Relaxed structures from a DFT study of interstitial N in a stack of orthorhombic Hf0.5Zr0.5O2 between W(001) electrodes

They can include metastable forms and reference structures, such as a clean host or a free molecule. Learned potentials proposed many of the starting structures, and made any amorphous part.

A periodic cell (Hf30NO120W78Zr30), relaxed in r2SCAN:
259
Lattice="11.3919 0 0 0.3881 11.6729 0 0.2704 -0.4301 26.0584" pbc="T T T"
W 8.271 4.182 0.05
W 10.178 6.88 0.022
W 9.443 11.4 0.044
W 10.841 2.361 0.079
W 3.946 3.257 0.07
W 8.652 1.957 1.421
W 6.113 3.747 1.446
W 10.521 4.652 1.425
W 7.953 6.457 1.435
W 9.776 9.119 1.423
W 2.771 9.997 1.437
W 7.208 10.927 1.415
W 11.235 0.141 1.457
W 4.195 1.061 1.545
W 1.677 2.854 1.454
W 3.556 5.501 1.49
W 0.958 7.36 1.451
W 5.396 8.274 1.475
W 5.747 5.996 3.046
W 7.578 8.686 3.049
W 4.981 10.467 3.048
W 2.038 0.593 3.103
W 6.451 1.503 3.052
W 10.866 2.404 3.092
W 3.88 3.296 3.112
W 8.306 4.198 3.091
W 1.302 5.079 3.053
W 10.142 6.897 3.082
W 3.16 7.766 3.055
W 0.596 9.57 3.111
W 9.425 11.363 3.075
W 7.204 10.941 4.525
W 11.248 0.138 4.61
W 4.252 1.046 4.607
W 8.664 1.952 4.581
W 1.693 2.846 4.595
W 6.092 3.74 4.586
W 10.485 4.654 4.597
W 3.512 5.536 4.617
W 7.931 6.443 4.6
W 0.947 7.334 4.607
W 5.345 8.223 4.592
W 9.788 9.126 4.616
W 2.782 10.022 4.612
W 7.545 8.709 6.121
W 6.496 1.539 6.22
W 10.871 2.413 6.19
W 3.893 3.313 6.243
W 8.244 4.211 6.242
W 1.274 5.043 6.199
W 5.7 5.94 6.153
W 3.137 7.779 6.195
W 4.992 10.443 6.182
W 9.415 11.355 6.185
W 2.052 0.588 6.278
W 10.146 6.868 6.252
W 0.596 9.568 6.315
W 7.216 10.884 7.499
W 4.323 1.109 7.595
W 11.188 0.164 7.667
W 8.9 1.975 7.692
W 1.693 2.877 7.659
W 6.046 3.806 7.709
W 10.333 4.625 7.717
W 7.884 6.762 7.721
W 1.005 7.26 7.66
W 5.291 7.9 7.743
W 2.911 9.986 7.716
W 3.435 5.535 7.829
W 9.665 9.134 7.878
N 8.663 7.772 9.234
O 9.92 1.052 9.304
O 1.962 6.188 9.278
O 4.458 6.874 9.275
O 6.967 11.234 9.376
O 4.36 1.099 9.59
O 0.905 2.48 9.634
Hf 2.343 0.747 9.743
O 6.074 3.416 9.713
O 11.002 4.82 9.732
O 3.193 10.351 9.678
O 9.672 10.021 9.825
Hf 9.151 5.979 10.143
Hf 6.33 1.406 10.244
Hf 7.746 9.487 10.151
Hf 10.299 2.872 10.311
Hf 1.767 4.309 10.286
Hf 5.499 5.291 10.349
Hf 4.262 8.782 10.375
Hf 0.93 7.497 10.553
Hf 11.07 11.216 10.559
O 3.596 4.663 11.249
O 6.019 9.186 11.316
O 1.191 -0.029 11.416
O 2.633 2.185 11.442
O 7.921 2.2 11.43
O 7.38 5.956 11.39
O 10.519 6.932 11.441
O 0.433 9.291 11.371
O 9.386 4.353 11.572
O 2.666 8.129 11.569
O 7.547 11.321 11.624
O 4.935 6.927 11.675
O 10.431 1.375 11.806
O 0.46 3.568 11.918
O 1.416 5.909 11.866
O 5.282 1.349 12.071
O 8.306 8.543 12.053
O 3.962 10.415 12.107
O 5.785 4.146 12.22
O 10.114 10.738 12.404
Zr 0.99 1.7 12.709
Zr 4.147 2.953 12.671
Zr 7.706 3.946 12.741
Zr 2.097 9.985 12.715
Zr 8.533 0.657 12.8
Zr 11.001 5.235 12.842
Zr 3.317 6.308 12.774
Zr 6.605 7.571 12.756
Zr 10.17 8.728 12.778
Zr 5.794 11.001 12.759
O 1.077 -0.044 13.971
O 2.641 2.111 14.01
O 7.97 2.331 14.043
O 3.453 4.609 13.962
O 10.414 6.969 13.988
O 0.59 9.099 14.016
O 5.952 9.259 13.969
O 7.102 -0.203 14.121
O 9.49 4.477 14.07
O 5.029 6.766 14.121
O 2.576 7.316 14.436
O 11.568 2.639 14.487
O 7.073 5 14.512
O 7.721 7.563 14.548
O 4.651 0.237 14.573
O 9.759 0.627 14.62
O 5.268 2.918 14.603
O 0.819 5.261 14.554
O 3.2 9.892 14.603
O 9.534 9.536 14.665
Hf 2.757 0.222 15.313
Hf 6.324 1.358 15.345
Hf 9.698 2.591 15.328
Hf 1.889 3.654 15.306
Hf 5.177 4.909 15.303
Hf 8.759 6.019 15.335
Hf 0.692 7.292 15.305
Hf 4.291 8.345 15.332
Hf 7.607 9.598 15.309
Hf 11.212 10.699 15.251
O 0.942 -0.253 16.544
O 2.49 1.916 16.545
O 3.397 4.424 16.535
O 10.327 6.751 16.487
O 5.817 9.093 16.544
O 7.865 2.101 16.587
O 9.383 4.27 16.584
O 4.927 6.59 16.646
O 11.855 8.934 16.63
O 7.337 11.25 16.59
O 0.729 3.664 17.037
O 10.092 10.703 17.003
O 5.197 1.348 17.09
O 10.324 1.68 17.074
O 5.844 4.003 17.096
O 7.654 6.017 17.124
O 1.365 6.329 17.064
O 3.146 8.346 17.068
O 8.239 8.643 17.061
O 3.75 10.985 17.101
Zr 8.634 0.527 17.824
Zr 11.012 5.193 17.774
Zr 10.1 8.711 17.828
Zr 5.64 11.005 17.847
Zr 0.82 1.591 17.852
Zr 4.118 2.89 17.874
Zr 7.708 3.971 17.887
Zr 3.218 6.348 17.891
Zr 6.538 7.561 17.875
Zr 2.051 9.882 17.899
O 10.424 6.976 18.971
O 7.055 -0.152 19.099
O 1.175 -0.045 19.123
O 2.579 2.195 19.105
O 9.537 4.462 19.136
O 3.546 4.664 19.099
O 5.952 9.344 19.117
O 7.997 2.316 19.185
O 5.085 6.869 19.272
O 0.568 9.166 19.355
O 9.458 9.79 19.446
O 9.803 0.606 19.509
O 0.857 5.261 19.543
O 4.664 0.322 19.614
O 11.522 2.611 19.57
O 7.838 7.672 19.584
O 3.345 9.841 19.619
O 5.292 2.91 19.672
O 7.07 4.967 19.674
O 2.648 7.307 19.663
Hf 0.672 7.222 20.241
Hf 8.842 6.087 20.323
Hf 7.607 9.68 20.255
Hf 2.829 0.064 20.448
Hf 6.442 1.346 20.427
Hf 9.663 2.562 20.417
Hf 1.792 3.64 20.357
Hf 5.145 5.007 20.373
Hf 4.348 8.364 20.619
Hf 11.124 10.756 20.567
O 10.411 6.704 21.438
O 2.531 1.827 21.649
O 3.283 4.432 21.647
O 7.553 11.194 21.604
O 9.457 4.322 21.732
O 6.177 8.931 21.72
O 1.466 11.213 21.688
O 7.939 2.205 21.777
O 10.292 1.029 21.876
O 4.852 6.516 21.889
O 10.413 9.558 21.925
O 0.555 3.421 22.025
O 5.783 3.889 22.018
O 7.678 6.261 22.027
O 1.318 6.44 21.998
O 5.254 1.191 22.109
O 4.096 10.789 22.103
O 3.109 8.279 22.273
Zr 4.154 2.785 22.562
Zr 7.599 4.3 22.721
Zr 0.775 1.344 22.755
Zr 11.174 5.31 22.779
Zr 3.053 6.287 23.043
Zr 6.017 10.961 22.979
Zr 6.404 7.408 23.335
Zr 8.869 1.214 23.502
Zr 2.845 9.871 23.621
Zr 10.186 8.916 23.909
O 6.937 0.647 24.032
O 1.504 5.038 23.992
O 8.036 8.462 23.964
O 0.918 9.201 24.021
O 1.918 0.283 24.102
O 6.563 5.419 24.122
O 10.345 6.628 24.099
O 5.18 9.372 24.111
O 9.749 10.988 24.094
O 10.838 1.876 24.208
O 8.489 3.246 24.203
O 3.785 3.354 24.339
W 6.409 0.805 25.905
W 1.72 4.991 25.907
W 5.957 5.795 25.946
W 5.138 10.193 25.925
W 2.397 0.07 26.034
W 3.598 7.106 25.974
W 7.806 8.249 26.017
W 0.905 9.172 26.038

A periodic cell (Hf30NO120W78Zr30), relaxed in r2SCAN:
259
Lattice="11.3919 0 0 0.3881 11.6729 0 0.2704 -0.4301 26.0584" pbc="T T T"
W 8.293 4.203 0.048
W 10.197 6.905 0.027
W 9.47 11.419 0.043
W 10.857 2.387 0.073
W 3.964 3.279 0.072
W 11.259 0.166 1.446
W 8.675 1.978 1.417
W 1.7 2.878 1.448
W 6.139 3.767 1.444
W 10.545 4.68 1.429
W 7.976 6.48 1.438
W 0.982 7.381 1.448
W 9.8 9.14 1.427
W 2.795 10.02 1.42
W 7.234 10.938 1.416
W 4.221 1.081 1.529
W 3.584 5.519 1.488
W 5.428 8.296 1.478
W 6.473 1.518 3.041
W 3.195 7.787 3.041
W 5.012 10.486 3.036
W 2.064 0.625 3.085
W 10.893 2.435 3.082
W 3.903 3.322 3.11
W 8.336 4.22 3.084
W 1.333 5.1 3.054
W 5.781 6.018 3.06
W 10.171 6.92 3.087
W 7.609 8.703 3.079
W 0.62 9.595 3.09
W 9.449 11.383 3.071
W 7.231 10.945 4.529
W 11.275 0.181 4.596
W 4.276 1.073 4.586
W 8.683 1.974 4.564
W 1.714 2.87 4.591
W 6.113 3.765 4.578
W 10.516 4.692 4.609
W 3.544 5.559 4.614
W 7.956 6.468 4.607
W 0.977 7.353 4.591
W 5.403 8.243 4.609
W 9.816 9.15 4.625
W 2.824 10.048 4.578
W 6.509 1.548 6.196
W 10.89 2.446 6.186
W 3.906 3.337 6.243
W 8.274 4.187 6.202
W 1.297 5.068 6.2
W 5.75 5.961 6.199
W 3.173 7.796 6.156
W 0.694 9.62 6.219
W 5.021 10.479 6.152
W 9.434 11.374 6.17
W 2.077 0.617 6.263
W 10.177 6.943 6.275
W 7.604 8.702 6.251
W 7.194 10.945 7.488
W 4.305 1.098 7.58
W 1.677 2.867 7.644
W 11.132 0.144 7.686
W 8.911 1.993 7.691
W 6.095 3.754 7.667
W 7.933 6.463 7.717
W 1.018 7.328 7.659
W 5.241 8.116 7.74
W 2.982 9.969 7.708
W 10.286 4.697 7.765
W 3.46 5.577 7.821
W 10.096 9.364 7.816
O 4.467 6.961 9.238
O 9.871 0.997 9.322
O 1.943 6.244 9.256
O 7.047 11.117 9.385
N 7.543 7.074 9.513
O 4.376 1.043 9.585
O 0.937 2.487 9.614
O 6.061 3.425 9.668
O 10.974 4.823 9.722
O 3.123 10.345 9.676
Hf 2.351 0.731 9.766
O 9.628 9.683 9.771
Hf 7.631 9.195 9.999
Hf 6.345 1.329 10.235
Hf 1.716 4.372 10.215
Hf 5.222 5.213 10.233
Hf 10.316 2.825 10.29
Hf 9.088 5.921 10.376
Hf 4.246 8.815 10.377
Hf 10.994 11.104 10.52
Hf 0.916 7.51 10.562
O 3.497 4.601 11.28
O 6.001 9.197 11.315
O 1.085 -0.075 11.371
O 7.861 2.201 11.43
O 10.492 6.945 11.397
O 11.789 9.267 11.409
O 2.634 2.032 11.488
O 9.389 4.232 11.551
O 4.964 6.836 11.64
O 2.662 8.121 11.582
O 7.475 11.395 11.623
O 10.401 1.367 11.802
O 0.497 3.558 11.874
O 1.387 5.924 11.865
O 8.291 8.538 11.95
O 7.684 5.936 12.011
O 5.254 1.354 12.066
O 3.929 10.443 12.09
O 5.737 4.145 12.165
O 10 10.706 12.308
Zr 0.957 1.666 12.696
Zr 4.125 2.913 12.689
Zr 2.076 9.978 12.715
Zr 8.499 0.673 12.773
Zr 7.639 3.948 12.761
Zr 3.316 6.296 12.787
Zr 6.604 7.551 12.752
Zr 10.109 8.718 12.785
Zr 5.783 11.003 12.758
Zr 11.033 5.146 12.917
O 1.073 -0.049 13.96
O 2.61 2.104 14.03
O 3.434 4.606 13.978
O 10.429 6.946 13.959
O 0.564 9.113 14.021
O 5.936 9.266 13.981
O 7.093 -0.216 14.123
O 7.949 2.307 14.066
O 9.469 4.457 14.074
O 5.019 6.764 14.115
O 11.538 2.686 14.437
O 2.564 7.319 14.426
O 4.639 0.243 14.577
O 9.775 0.618 14.583
O 5.247 2.907 14.598
O 7.055 4.931 14.636
O 0.826 5.258 14.578
O 7.719 7.575 14.553
O 9.514 9.54 14.645
O 3.19 9.889 14.597
Hf 2.75 0.218 15.311
Hf 6.319 1.351 15.343
Hf 9.675 2.581 15.318
Hf 1.891 3.631 15.32
Hf 5.155 4.899 15.325
Hf 8.734 6.008 15.32
Hf 0.678 7.305 15.302
Hf 4.287 8.347 15.328
Hf 7.584 9.605 15.312
Hf 11.2 10.7 15.26
O 0.934 -0.26 16.543
O 10.312 6.751 16.468
O 2.475 1.906 16.556
O 7.856 2.1 16.597
O 9.385 4.264 16.582
O 3.383 4.411 16.553
O 4.915 6.59 16.647
O 11.84 8.931 16.634
O 5.804 9.093 16.552
O 7.322 11.255 16.594
O 0.715 3.654 17.036
O 10.07 10.7 16.995
O 5.189 1.35 17.095
O 10.32 1.665 17.055
O 5.823 4.003 17.132
O 7.661 6.024 17.142
O 1.355 6.332 17.061
O 3.133 8.346 17.062
O 8.227 8.653 17.066
O 3.742 10.983 17.102
Zr 8.624 0.528 17.827
Zr 11.003 5.196 17.76
Zr 10.085 8.709 17.83
Zr 0.805 1.589 17.86
Zr 4.115 2.881 17.893
Zr 7.705 3.976 17.879
Zr 3.206 6.348 17.893
Zr 6.535 7.561 17.877
Zr 2.046 9.878 17.899
Zr 5.63 11.007 17.852
O 10.418 6.974 18.963
O 7.05 -0.152 19.101
O 1.165 -0.048 19.125
O 2.569 2.192 19.113
O 9.534 4.461 19.134
O 3.539 4.667 19.109
O 5.946 9.346 19.125
O 7.988 2.319 19.187
O 5.083 6.872 19.273
O 0.565 9.166 19.356
O 9.458 9.796 19.448
O 9.804 0.613 19.503
O 0.856 5.265 19.533
O 4.66 0.329 19.616
O 11.518 2.616 19.575
O 7.838 7.678 19.585
O 3.344 9.845 19.617
O 5.276 2.911 19.702
O 7.071 4.966 19.681
O 2.647 7.314 19.662
Hf 0.669 7.222 20.234
Hf 8.84 6.089 20.319
Hf 7.607 9.684 20.255
Hf 2.824 0.068 20.446
Hf 6.444 1.347 20.431
Hf 9.656 2.572 20.413
Hf 1.791 3.649 20.356
Hf 5.146 5.013 20.375
Hf 4.352 8.372 20.617
Hf 11.126 10.762 20.564
O 10.412 6.707 21.433
O 2.534 1.833 21.646
O 3.283 4.445 21.65
O 7.559 11.201 21.602
O 9.463 4.328 21.731
O 6.183 8.938 21.722
O 1.468 11.219 21.688
O 7.941 2.213 21.779
O 10.296 1.038 21.873
O 4.859 6.526 21.89
O 10.416 9.565 21.924
O 0.564 3.432 22.028
O 5.786 3.908 22.031
O 7.684 6.27 22.026
O 1.32 6.446 21.993
O 5.26 1.195 22.115
O 4.103 10.793 22.098
O 3.114 8.287 22.273
Zr 4.159 2.792 22.551
Zr 7.605 4.311 22.723
Zr 0.781 1.354 22.751
Zr 11.179 5.319 22.777
Zr 3.058 6.296 23.035
Zr 6.025 10.966 22.977
Zr 6.413 7.42 23.339
Zr 8.881 1.225 23.501
Zr 2.856 9.882 23.619
Zr 10.197 8.926 23.907
O 6.952 0.652 24.028
O 1.515 5.048 23.992
O 8.046 8.473 23.968
O 0.927 9.215 24.016
O 1.929 0.295 24.096
O 6.589 5.435 24.131
O 10.364 6.641 24.1
O 5.188 9.376 24.108
O 9.769 11.001 24.094
O 10.848 1.896 24.203
O 8.5 3.258 24.205
O 3.801 3.34 24.333
W 6.441 0.804 25.904
W 1.748 5.012 25.903
W 5.161 10.203 25.919
W 2.418 0.095 26.025
W 5.989 5.812 25.956
W 3.62 7.115 25.971
W 7.835 8.263 26.025
W 0.921 9.185 26.032

A periodic cell (Hf30NO120W78Zr30), relaxed in r2SCAN:
259
Lattice="11.3919 0 0 0.3881 11.6729 0 0.2704 -0.4301 26.0584" pbc="T T T"
W 10.236 6.9 0.034
W 9.507 11.415 0.047
W 10.909 2.383 0.08
W 4.022 3.28 0.082
W 8.34 4.197 0.053
W 11.308 0.162 1.448
W 8.723 1.977 1.42
W 10.594 4.675 1.437
W 8.024 6.476 1.447
W 9.85 9.133 1.425
W 2.847 10.012 1.436
W 7.281 10.941 1.428
W 1.752 2.876 1.461
W 6.192 3.766 1.467
W 3.635 5.517 1.512
W 1.034 7.373 1.461
W 5.476 8.296 1.497
W 4.266 1.084 1.553
W 2.12 0.623 3.102
W 6.524 1.519 3.052
W 10.949 2.433 3.089
W 3.962 3.325 3.137
W 8.386 4.219 3.092
W 1.393 5.098 3.072
W 5.835 6.02 3.075
W 10.229 6.912 3.089
W 3.254 7.787 3.069
W 7.667 8.703 3.073
W 0.679 9.591 3.099
W 5.067 10.49 3.058
W 9.502 11.382 3.072
W 7.288 10.949 4.548
W 11.329 0.175 4.597
W 4.33 1.078 4.615
W 8.736 1.968 4.565
W 1.776 2.87 4.614
W 6.17 3.765 4.615
W 10.579 4.684 4.616
W 3.607 5.564 4.647
W 8.02 6.46 4.621
W 1.047 7.349 4.615
W 5.469 8.258 4.639
W 9.883 9.139 4.612
W 2.885 10.04 4.592
W 6.548 1.554 6.212
W 10.94 2.438 6.191
W 8.357 4.177 6.209
W 1.359 5.056 6.222
W 5.815 5.999 6.203
W 3.258 7.807 6.219
W 7.716 8.736 6.196
W 0.749 9.611 6.231
W 5.069 10.477 6.193
W 9.506 11.37 6.16
W 2.126 0.605 6.273
W 3.974 3.369 6.29
W 10.231 6.929 6.279
W 7.274 10.938 7.494
W 4.334 1.106 7.616
W 11.181 0.144 7.694
W 8.927 1.985 7.668
W 1.724 2.829 7.672
W 6.214 3.848 7.75
W 7.914 6.412 7.735
W 1.09 7.289 7.665
W 2.98 9.984 7.704
W 10.388 4.712 7.777
W 3.58 5.667 7.828
W 5.617 8.223 7.839
W 10.138 9.324 7.807
O 9.925 1.041 9.294
O 2.015 6.212 9.289
O 4.593 6.924 9.275
N 7.341 7.498 9.253
O 7.617 11.471 9.322
O 4.404 0.898 9.63
O 0.879 2.413 9.623
O 6.01 3.407 9.746
O 11.08 4.714 9.672
O 3.107 10.287 9.68
Hf 2.335 0.7 9.758
O 9.658 9.616 9.754
Hf 7.605 9.52 10.085
Hf 6.307 1.403 10.218
Hf 1.712 4.265 10.228
Hf 10.206 2.882 10.312
Hf 5.33 5.234 10.398
Hf 4.233 8.74 10.372
Hf 8.72 6.395 10.472
Hf 0.907 7.49 10.521
Hf 10.965 11.116 10.484
O 3.515 4.603 11.274
O 1.044 -0.074 11.364
O 7.907 2.207 11.415
O 9.255 4.516 11.448
O 10.51 6.941 11.377
O 5.956 9.18 11.373
O 11.75 9.273 11.4
O 2.572 2.093 11.463
O 7.134 5.868 11.602
O 2.585 8.134 11.589
O 7.347 11.295 11.602
O 4.79 6.921 11.708
O 10.339 1.336 11.81
O 1.358 5.884 11.842
O 8.304 8.219 11.78
O 0.356 3.535 11.894
O 5.244 1.369 12.108
O 3.861 10.47 12.094
O 9.823 10.647 12.201
O 5.689 4.064 12.278
Zr 0.885 1.659 12.686
Zr 4.063 2.899 12.713
Zr 7.629 3.938 12.723
Zr 10.108 8.711 12.748
Zr 2.021 9.97 12.693
Zr 8.431 0.641 12.767
Zr 10.934 5.228 12.777
Zr 3.198 6.285 12.812
Zr 6.456 7.592 12.783
Zr 5.67 11.031 12.784
O 10.324 6.939 13.946
O 0.995 -0.07 13.954
O 2.545 2.086 14.023
O 7.882 2.306 14.036
O 9.426 4.436 14.002
O 3.379 4.595 13.988
O 0.493 9.085 13.998
O 5.877 9.268 13.992
O 7.029 -0.213 14.116
O 4.963 6.761 14.146
O 9.704 0.587 14.54
O 11.499 2.617 14.48
O 7.016 4.963 14.539
O 0.748 5.246 14.515
O 2.502 7.313 14.456
O 7.681 7.567 14.48
O 4.574 0.244 14.598
O 9.452 9.549 14.583
O 3.13 9.877 14.595
O 5.171 2.897 14.662
Hf 2.673 0.213 15.312
Hf 9.629 2.561 15.295
Hf 1.818 3.639 15.303
Hf 5.115 4.89 15.321
Hf 8.699 5.992 15.292
Hf 0.607 7.267 15.293
Hf 7.544 9.601 15.314
Hf 11.15 10.682 15.255
Hf 6.265 1.349 15.354
Hf 4.218 8.345 15.357
O 9.337 4.253 16.542
O 10.263 6.729 16.462
O 1.27 11.398 16.543
O 2.428 1.897 16.554
O 7.819 2.082 16.585
O 3.334 4.404 16.551
O 11.784 8.917 16.619
O 5.767 9.067 16.553
O 7.273 11.237 16.591
O 4.862 6.572 16.665
O 10.28 1.647 17.032
O 0.671 3.65 17.033
O 1.314 6.315 17.033
O 8.199 8.626 17.033
O 10.006 10.682 16.969
O 5.158 1.338 17.116
O 5.797 3.998 17.113
O 7.607 6.011 17.092
O 3.086 8.335 17.082
O 3.702 10.97 17.091
Zr 8.589 0.519 17.828
Zr 10.967 5.184 17.757
Zr 10.043 8.695 17.835
Zr 0.765 1.586 17.862
Zr 4.077 2.88 17.881
Zr 7.671 3.967 17.872
Zr 3.158 6.33 17.901
Zr 6.497 7.541 17.878
Zr 2.006 9.873 17.907
Zr 5.585 10.998 17.859
O 10.403 6.966 18.959
O 7.022 -0.156 19.099
O 1.147 -0.05 19.124
O 2.542 2.194 19.108
O 9.503 4.458 19.113
O 3.522 4.659 19.112
O 5.926 9.336 19.122
O 7.967 2.312 19.181
O 5.059 6.867 19.285
O 0.54 9.161 19.355
O 9.434 9.797 19.441
O 9.792 0.606 19.489
O 0.845 5.261 19.515
O 4.637 0.322 19.623
O 11.494 2.623 19.573
O 7.833 7.67 19.56
O 3.325 9.837 19.61
O 5.262 2.906 19.686
O 7.047 4.972 19.654
O 2.622 7.308 19.666
Hf 0.649 7.214 20.24
Hf 8.825 6.079 20.318
Hf 7.582 9.676 20.253
Hf 6.419 1.348 20.431
Hf 9.633 2.557 20.415
Hf 1.779 3.647 20.36
Hf 5.129 5.005 20.381
Hf 2.807 0.055 20.454
Hf 4.333 8.368 20.629
Hf 11.109 10.756 20.575
O 10.4 6.689 21.432
O 2.532 1.825 21.648
O 7.544 11.193 21.596
O 9.452 4.316 21.717
O 3.279 4.431 21.653
O 6.178 8.921 21.719
O 1.458 11.21 21.689
O 7.932 2.201 21.78
O 10.292 1.034 21.869
O 4.848 6.515 21.9
O 10.413 9.55 21.924
O 0.565 3.424 22.035
O 5.783 3.89 22.025
O 7.668 6.254 22.014
O 1.317 6.419 21.985
O 5.249 1.192 22.123
O 4.104 10.77 22.088
O 3.1 8.276 22.28
Zr 4.149 2.789 22.574
Zr 7.601 4.298 22.727
Zr 0.785 1.341 22.758
Zr 11.18 5.307 22.784
Zr 6.025 10.966 22.981
Zr 3.054 6.291 23.051
Zr 6.415 7.414 23.347
Zr 8.892 1.222 23.513
Zr 2.862 9.874 23.632
Zr 10.209 8.92 23.932
O 6.965 0.647 24.025
O 1.518 5.049 24.005
O 8.059 8.458 23.966
O 0.938 9.213 24.022
O 1.957 0.297 24.095
O 6.602 5.429 24.135
O 10.385 6.636 24.105
O 5.208 9.372 24.116
O 9.797 11.002 24.095
O 10.866 1.888 24.212
O 8.524 3.26 24.204
O 3.83 3.378 24.354
W 6.462 0.808 25.906
W 1.792 5.003 25.917
W 5.196 10.208 25.925
W 2.468 0.077 26.03
W 6.023 5.814 25.967
W 3.659 7.111 25.986
W 7.866 8.259 26.026
W 0.974 9.182 26.041
